Relaxed crystal structures

CeCo11Os (Imm2), relaxed in PBE:
{"group": "Imm2", "cell": {"a": 8.357, "b": 4.664, "c": 8.375}, "sites": [["Ce", "2a", 0, 0, 0], ["Os", "2a", 0, 0, 0.3559], ["Co", "2a", 0, 0, 0.6451], ["Co", "4c", 0.3596, 0, 0.0042], ["Co", "2b", 0, 0.5, 0.7738], ["Co", "2b", 0, 0.5, 0.2298], ["Co", "4c", 0.2759, 0, 0.5042], ["Co", "8e", 0.2527, 0.2518, 0.2518]]}

CeNi11Sb (Imm2), relaxed in PBE:
{"group": "Imm2", "cell": {"a": 8.319, "b": 4.769, "c": 8.454}, "sites": [["Ce", "2a", 0, 0, 0], ["Sb", "2a", 0, 0, 0.3802], ["Ni", "2a", 0, 0, 0.6692], ["Ni", "4c", 0.3476, 0, 0.0184], ["Ni", "2b", 0, 0.5, 0.7906], ["Ni", "2b", 0, 0.5, 0.2297], ["Ni", "4c", 0.2852, 0, 0.5162], ["Ni", "8e", 0.2528, 0.2513, 0.2626]]}

CeOsZn11 (C2/m), relaxed in PBE:
{"group": "C2/m", "cell": {"a": 5.151, "b": 12.989, "c": 6.742, "beta": 111.77}, "sites": [["Ce", "2a", 0, 0, 0], ["Os", "2c", 0, 0, 0.5], ["Zn", "2d", 0, 0.5, 0.5], ["Zn", "4e", 0.25, 0.25, 0], ["Zn", "8j", 0.1584, 0.1738, 0.3588], ["Zn", "8j", 0.386, 0.1115, 0.7802]]}
